Relaxed structures from a DFT study of gaseous RhF2(OH); name: difluoro(hydroxo)rhodium

They can include metastable forms and fragments. An ion may have rearranged or come apart. Learned potentials proposed many of the starting structures.

The neutral form of RhF2(OH) (2 F, 1 H, 1 O and 1 Rh atoms, triplet), relaxed in ωB97X-D3(BJ):
5
pbc="F F F"
Rh 0.104 0.663 -0.212
F 0.49 0.342 -1.977
F 0.015 1.501 1.419
O -0.656 -0.957 0.232
H 0.046 -1.55 0.538

The cation of RhF2(OH) (2 F, 1 H, 1 O and 1 Rh atoms, charge +1, doublet), relaxed in ωB97X-D3(BJ):
5
pbc="F F F"
Rh 0.151 0.449 -0.152
F 0.984 0.447 -1.718
F 0.544 1.589 1.148
O -1.011 -0.823 0.17
H -0.669 -1.662 0.552

The anion of RhF2(OH) (2 F, 1 H, 1 O and 1 Rh atoms, charge -1, doublet), relaxed in ωB97X-D3(BJ):
5
pbc="F F F"
Rh -0.073 0.387 0.558
F 0.467 0.462 -1.328
F 0.175 2.252 1.125
O -0.398 -1.473 0.285
H -0.17 -1.628 -0.64
